Relaxed structures from a DFT study of an O vacancy near the interface of monoclinic HfO2(001) on amorphous SiO2

They can include metastable forms and reference structures, such as a clean host or a free molecule. Learned potentials proposed many of the starting structures, and made any amorphous part.

A periodic cell (Hf100O355Si78, charge +1, net moment 1 μB), relaxed in HSE06:
533
Lattice="11.5873 11.5557 0 -11.3424 11.5557 0 0 0 26.6217" pbc="T T T"
O -0.949 1.813 0.108
O 0.539 4.069 0.053
O 2.888 8.647 0.051
O -3.508 8.818 0.111
O 7.944 8.822 0.092
O -8.002 11.296 0.095
O 3.455 11.322 0.091
O -0.839 13.376 0.123
O 0.656 15.628 0.064
O 3.002 20.185 0.099
O 1.236 6.717 0.199
O 1.289 18.288 0.2
O -5.134 15.706 0.314
O 6.297 15.702 0.317
O -1.818 5.287 0.517
O 0.601 9.29 0.512
O -8.552 13.825 0.505
O 2.911 13.85 0.517
O -1.699 16.861 0.503
O 0.721 20.863 0.523
O 7.584 11.795 0.627
O 5.478 7.03 0.695
Hf -5.773 11.377 0.737
Hf 5.688 11.41 0.704
O -3.881 11.782 0.659
O -6.006 7.014 0.755
Hf 3.574 6.794 0.878
Hf -1.458 9.004 0.981
Hf 3.676 18.332 0.954
Hf -1.333 20.573 0.981
Hf 0.796 2.221 1.23
Hf 0.917 13.778 1.234
Hf -3.69 4.475 1.256
Hf -3.545 16.03 1.276
Hf -2.209 12.329 1.426
Hf 9.25 12.337 1.411
Hf 4.861 14.747 1.396
Hf -6.585 14.763 1.413
Hf 2.414 10.089 1.541
Hf 0.142 5.579 1.586
Hf -9.05 10.085 1.563
Hf 0.265 17.137 1.593
O 3.629 4.922 1.716
Hf -4.628 7.964 1.683
Hf 6.829 7.982 1.675
O -10.135 11.862 1.779
O 1.325 11.859 1.779
O -3.014 14.224 1.833
O 8.446 14.228 1.818
O 3.75 16.453 1.765
O -5.584 9.704 1.911
O 5.867 9.719 1.886
O -0.819 7.342 2.004
O -0.712 18.901 2.001
O -1.326 10.675 2.406
O 10.137 10.683 2.396
O -5.857 13.005 2.385
O 5.6 12.995 2.365
O 0.919 3.767 2.539
O -3.71 6.153 2.466
O 3.293 8.331 2.529
O -3.592 17.717 2.467
O -8.17 8.351 2.574
O 1.038 15.325 2.551
O -0.633 1.737 2.739
O -2.835 8.652 2.725
O 8.62 8.662 2.713
O -0.508 13.289 2.749
O 1.663 6.253 2.835
O -7.574 10.961 2.766
O 3.868 10.951 2.772
O -5.032 15.564 2.831
O 6.436 15.562 2.831
O 1.809 17.821 2.818
O -1.133 5.104 3.219
O -7.784 14.418 3.214
O 3.676 14.402 3.229
O -1.021 16.66 3.216
O 1.267 9.729 3.266
O -3.182 12.104 3.305
O 8.273 12.104 3.285
O 1.385 21.29 3.279
O -5.568 7.565 3.495
O 5.88 7.563 3.469
Hf 2.622 4.619 3.697
Hf -1.959 6.957 3.716
Hf 4.84 9.338 3.739
Hf 0.35 11.545 3.661
Hf -11.119 11.552 3.659
Hf -4.185 13.833 3.706
Hf 7.277 13.838 3.697
Hf 2.753 16.165 3.701
Hf -1.842 18.518 3.712
Hf -6.614 9.337 3.755
Hf -7.362 12.609 4.033
Hf 4.098 12.6 4.034
Hf 1.772 7.922 4.124
Hf -2.789 10.285 4.113
Hf 8.668 10.292 4.103
Hf 1.901 19.48 4.138
Hf -0.6 3.346 4.159
Hf -5.142 5.676 4.185
Hf -0.476 14.901 4.165
Hf -5.023 17.239 4.183
O -9.394 12.346 4.403
O 2.067 12.337 4.413
O -2.601 3.031 4.511
O 4.326 5.38 4.477
O -4.801 10.019 4.47
O 6.656 10.014 4.458
O -2.478 14.591 4.516
O 4.451 16.935 4.487
O -0.232 7.551 4.569
O -0.109 19.107 4.563
O 10.549 10.552 5.043
O -5.473 12.867 5.045
O 5.989 12.865 5.035
O 1.315 3.638 5.095
O -3.239 5.927 5.117
O 3.644 8.247 5.143
O -0.91 10.55 5.052
O 1.436 15.19 5.105
O -3.121 17.485 5.118
O -7.812 8.246 5.164
O -0.3 1.463 5.335
O -7.081 10.72 5.343
O 4.382 10.716 5.342
O -0.179 13.02 5.343
O 2.075 6.073 5.415
O -2.501 8.38 5.377
O -4.73 15.331 5.39
O 6.737 15.327 5.39
O 2.197 17.629 5.413
O -2.382 19.937 5.367
O 1.369 8.966 5.913
O -3.177 11.29 5.933
O 8.283 11.294 5.92
O -7.74 13.606 5.895
O 3.725 13.596 5.901
O 1.492 20.521 5.919
O -0.959 4.381 5.953
O 5.959 6.597 6.042
O -0.838 15.941 5.955
O -5.501 6.586 6.054
Hf 1.602 1.738 6.284
Hf -0.604 8.618 6.348
Hf -5.177 10.96 6.301
Hf 6.283 10.957 6.295
Hf 1.724 13.291 6.291
Hf -0.483 20.173 6.341
Hf -2.975 4.053 6.351
Hf 3.932 6.356 6.377
Hf -2.853 15.611 6.352
Hf 4.059 17.91 6.381
Hf -8.352 9.654 6.747
Hf 3.107 9.653 6.74
Hf -1.432 11.972 6.719
Hf 10.029 11.973 6.711
Hf -6.02 14.309 6.725
Hf 5.444 14.304 6.721
Hf 0.777 5.066 6.791
Hf -3.76 7.348 6.795
Hf 0.902 16.619 6.792
Hf -3.639 18.903 6.793
O -9.323 11.445 7.036
O 2.14 11.443 7.044
O 4.371 4.535 7.144
O -4.747 9.122 7.106
O 6.721 9.123 7.103
O -2.366 13.791 7.138
O 9.1 13.79 7.135
O 4.494 16.086 7.145
O -0.144 6.855 7.24
O -0.023 18.41 7.235
O -0.462 21.831 7.638
O 1.653 3.353 7.708
O -0.583 10.275 7.65
O -5.132 12.604 7.663
O 6.332 12.601 7.657
O 1.776 14.907 7.715
O -2.892 5.654 7.766
O -7.461 7.956 7.769
O 4.001 7.959 7.757
O -2.769 17.21 7.771
O 0.107 1.288 7.944
O -6.677 10.518 7.93
O 4.787 10.517 7.927
O 2.451 5.915 8.04
O -2.107 8.191 8.039
O 0.231 12.841 7.954
O -4.318 15.179 7.995
O 7.15 15.176 7.994
O 2.576 17.469 8.038
O -1.985 19.745 8.028
O 2.008 9.298 8.502
O -2.511 11.637 8.523
O 8.951 11.634 8.513
O -7.063 13.987 8.538
O 4.404 13.985 8.537
O 2.134 20.856 8.504
O -0.307 4.706 8.616
O -0.186 16.261 8.617
O -4.793 7.035 8.682
O 6.664 7.032 8.674
Hf -5.793 8.805 8.943
Hf 5.666 8.805 8.937
Hf -10.376 11.111 8.87
Hf 1.091 11.109 8.881
Hf -3.428 13.426 8.905
Hf 8.037 13.424 8.905
Hf 3.321 4.208 8.976
Hf 3.45 15.761 8.975
Hf -1.233 6.51 9.074
Hf -1.108 18.066 9.067
Hf -6.641 12.151 9.287
Hf 4.826 12.15 9.286
Hf 0.157 2.893 9.373
Hf -4.361 5.204 9.434
Hf -2.087 9.83 9.366
Hf 9.375 9.828 9.355
Hf 0.282 14.447 9.377
Hf -4.246 16.763 9.438
Hf 2.482 7.555 9.456
Hf 2.616 19.109 9.454
O -4.074 9.542 9.732
O 7.39 9.531 9.728
O -8.637 11.813 9.663
O 2.83 11.811 9.669
O -1.827 2.434 9.875
O 0.523 7.103 9.931
O -1.704 13.993 9.876
O 5.221 16.449 9.862
O -6.252 16.453 9.862
O 0.651 18.659 9.92
O -0.21 10.132 10.212
O -0.088 21.689 10.194
O 2.016 3.184 10.304
O -4.756 12.403 10.256
O 6.71 12.399 10.254
O 2.143 14.737 10.307
O -2.499 5.365 10.381
O -7.037 7.74 10.391
O 4.42 7.738 10.385
O -2.382 16.936 10.4
O 0.465 0.992 10.539
O -6.328 10.233 10.512
O 5.138 10.229 10.509
O -4.005 14.849 10.531
O 7.46 14.847 10.532
O 2.825 5.605 10.637
O 0.589 12.548 10.552
O 2.959 17.157 10.633
O -1.778 7.913 10.741
O -1.649 19.47 10.726
O 2.105 8.839 11.104
O -2.495 10.959 11.142
O 8.966 10.952 11.129
O -7.027 13.175 11.071
O 4.441 13.18 11.065
O 2.233 20.39 11.103
O -0.216 3.873 11.255
O -0.091 15.427 11.254
O -4.746 6.125 11.519
Hf -9.027 12.764 11.522
Hf 2.444 12.773 11.528
O -4.632 17.679 11.515
Hf -2.252 3.633 11.587
Hf 4.701 5.933 11.623
Hf -4.406 10.471 11.601
Hf 7.061 10.458 11.601
Hf -2.125 15.185 11.589
Hf 4.837 17.48 11.624
Hf 0.101 8.261 11.716
Hf 0.238 19.809 11.704
Hf -0.711 11.541 11.841
Hf 10.749 11.539 11.818
Hf -5.215 13.762 11.79
Hf 6.252 13.757 11.794
Hf -7.613 9.467 11.898
Hf 3.846 9.476 11.893
Hf 1.543 4.601 12.035
Hf 1.677 16.149 12.028
O -8.447 11.14 12.343
O 3.019 11.147 12.348
Hf -3.077 7.047 12.419
O -3.951 8.776 12.382
O 7.526 8.76 12.377
Hf -2.933 18.588 12.379
O -6.346 15.414 12.475
O 5.138 15.422 12.486
O 1.443 6.888 12.582
O 1.584 18.423 12.562
O -0.449 9.849 12.722
O -0.33 21.399 12.7
O 2.528 2.893 12.842
O -1.717 13.209 12.811
O 9.758 13.208 12.793
O 2.67 14.453 12.848
O -4.15 12.237 12.885
O 7.329 12.229 12.878
O -7.465 7.707 12.998
O 3.996 7.723 12.996
O -3.737 14.636 13.04
O 7.738 14.628 13.041
O -2.139 4.969 13.081
O -6.013 10.512 13.084
O 5.456 10.519 13.08
O -10.66 12.204 13.14
O -1.994 16.502 13.089
O -1.008 7.093 13.206
O 0.814 12.228 13.157
O -0.858 18.629 13.169
O 3.274 5.409 13.262
O 3.409 16.941 13.268
Si -7.354 14.659 13.523
Si 4.124 14.68 13.543
Si 2.705 6.9 13.587
O -6.576 13.156 13.61
O 4.91 13.172 13.595
Si 8.373 13.262 13.643
O 0.595 16.335 13.65
Si 2.835 18.432 13.582
O 0.451 4.792 13.654
Si -3.108 13.271 13.651
Si -0.9 5.594 13.939
Si -0.753 17.142 13.929
Si -6.321 11.605 14.235
Si 5.163 11.625 14.226
O 1.604 9.85 14.281
O 1.71 21.361 14.254
O -3.475 6.962 14.394
Si -10.661 11.263 14.443
O -3.27 18.484 14.366
Si 0.833 11.311 14.477
O 10.766 11.008 15.047
O -7.446 15.117 15.021
O 2.303 7.431 15.067
O -7.551 11.035 15.071
O -0.667 11.054 15.083
O 3.93 11.081 15.07
O 4.033 15.083 15.06
O 2.409 18.945 15.058
O 8.327 13.241 15.267
O -3.179 13.255 15.275
O -5.225 11.798 15.398
O 6.263 11.821 15.38
O -1.1 5.387 15.536
Si 1.632 8.83 15.549
O -2.454 9.112 15.51
O -0.923 16.952 15.532
Si 1.712 20.335 15.52
O 8.937 9.11 15.584
O -9.851 11.943 15.694
O 1.647 11.991 15.725
Si -3.265 7.72 15.782
Si -3.125 19.209 15.775
O 0.164 20.184 15.933
O 0.098 8.696 16.013
Si -1.102 9.799 16.02
Si -1.003 21.321 16.005
Si -4.482 12.945 16.238
Si 7.018 12.953 16.23
Si -8.594 11.099 16.28
Si 2.915 11.157 16.303
O 6.755 7.833 16.423
O 6.138 14.312 16.442
O -4.669 8.084 16.478
O -5.399 14.28 16.457
Si -6.784 15.132 16.47
Si 4.75 15.165 16.489
O -9.038 9.576 16.667
O 2.49 9.625 16.683
O 4.748 5.141 16.809
O 4.918 16.745 16.77
O -2.493 6.9 16.979
O -2.323 18.435 16.986
Si -1.268 5.857 17.068
Si -1.078 17.413 17.065
O -7.92 14.517 17.429
O -1.31 10.334 17.515
O 10.256 10.316 17.505
O 3.681 14.563 17.529
O 0.095 6.575 17.565
O -7.987 11.865 17.554
O 3.546 11.917 17.567
O 0.274 18.138 17.576
O -6.873 7.738 17.68
O 4.547 7.698 17.653
O 7.326 12.326 17.689
O -4.15 12.356 17.705
Si 6.049 8.32 17.765
Si 4.146 6.149 17.919
Si -5.392 8.395 17.868
O 6.277 9.901 17.861
Si 4.337 17.73 17.924
O 2.571 6.007 18.104
O -5.269 9.983 18.123
O 2.754 17.578 18.101
O -1.501 4.696 18.216
O -1.306 16.238 18.207
Si -8.377 13.249 18.295
Si 3.217 13.284 18.376
O 1.399 1.692 18.636
Si 7.015 11.077 18.698
O 1.642 13.313 18.701
Si 1.149 6.38 18.758
Si -4.445 11.19 18.812
Si 1.341 17.95 18.763
Si -1.417 10.63 19.081
Si 10.044 10.568 19.069
O -4.798 7.695 19.216
O 6.61 7.7 19.183
O 4.899 5.668 19.281
O 8.442 10.637 19.345
O 5.091 17.229 19.258
O -3.003 10.776 19.435
O -0.587 11.968 19.413
O 10.79 11.934 19.471
O 1.291 7.727 19.618
O -7.489 13.347 19.624
O 1.477 19.298 19.623
Si -0.794 4.394 19.673
O 0.623 5.182 19.703
O 4.106 13.304 19.706
Si -0.602 15.95 19.665
O 0.793 16.762 19.718
Si 0.318 1.476 19.826
Si 0.525 13.047 19.844
O -0.729 9.432 19.931
O 5.945 11.39 19.863
O -0.587 20.941 19.925
O -0.499 2.846 19.971
Si 6.113 6.42 20.003
O -5.417 11.698 20.016
O -0.309 14.413 20.012
Si -5.329 6.429 20.066
O -4.102 5.435 20.328
O -4.003 16.978 20.267
O 1.822 10.125 20.45
O -9.641 10.161 20.449
Si 0.711 8.936 20.49
Si 0.867 20.493 20.491
Si 4.947 12.35 20.687
Si -6.627 12.522 20.677
O -1.682 4.883 20.933
O -1.554 16.448 20.897
O -10.197 12.591 21.172
O 1.311 12.557 21.193
O 5.482 6.745 21.491
O -6.01 6.817 21.493
O 3.804 11.545 21.548
O 5.97 13.266 21.52
O -5.85 13.713 21.499
Si -3.006 16.656 21.493
Si -3.149 5.016 21.561
Si 2.201 11.238 21.579
Si -9.299 11.286 21.575
O -7.697 11.659 21.554
O 0.544 8.484 22.04
O 5.356 15.744 22.007
O 0.706 20.05 22.044
O 7.88 15.149 22.161
O -3.638 15.265 22.16
Si 6.382 14.549 22.385
Si -5.089 14.674 22.482
Si 5.125 5.692 22.625
Si 5.157 17.25 22.578
O -3.082 17.845 22.601
O -3.182 6.203 22.685
O 3.627 5.441 23.014
O -9.763 10.647 23.011
O 1.713 10.606 23.012
O 3.664 17.366 23.119
Si 0.739 9.335 23.401
Si 0.879 20.906 23.404
O -5.464 5.845 23.865
O -0.695 9.814 23.943
O 6.199 14.01 23.91
O -5.278 17.369 23.896
O -0.571 21.361 23.927
Si -4.072 6.617 23.99
O -5.275 14.088 23.956
Si -3.89 18.221 23.972
O 7.074 8.19 24.242
O -4.35 8.178 24.258
O 10.254 12.242 24.331
O -1.216 12.251 24.347
O -0.222 2.959 24.42
O 1.715 4.635 24.366
O -0.134 14.536 24.435
O 1.861 16.155 24.37
O -3.188 10.416 24.511
O 8.281 10.398 24.487
Si 3.225 5.08 24.588
O 1.326 8.4 24.581
O -7.771 12.951 24.613
O 3.665 12.986 24.595
Si 3.354 16.702 24.572
O 1.472 19.997 24.599
O -0.742 5.483 24.754
Si -1.657 10.757 24.81
Si 9.809 10.751 24.794
O -0.571 17.067 24.753
Si 4.949 13.974 24.91
O 4.301 15.439 24.946
Si -6.526 13.945 24.985
Si 0.326 4.331 25.072
O -7.196 15.398 25.068
Si 0.476 15.892 25.076
Si -0.364 1.585 25.21
Si -0.249 13.159 25.224
O -3.115 17.603 25.225
O -3.303 6.038 25.296
Si -4.187 9.41 25.312
Si 7.268 9.43 25.307
O 3.496 6.265 25.572
O -10.201 12.595 25.649
O -5.513 10.194 25.747
O 5.94 10.208 25.722
O 1.259 12.633 25.673
O 3.554 17.752 25.721
Si -1.767 6.204 25.772
Si -1.599 17.78 25.766
O -1.286 7.701 26.013
Si -8.582 12.612 25.991
Si 2.895 12.65 25.983
O -1.17 19.291 25.997
Si 1.383 8.207 26.179
Si 1.503 19.771 26.195
O -1.48 10.745 26.424
O 9.977 10.745 26.409
O -6.079 13.358 26.418
O 5.345 13.376 26.381
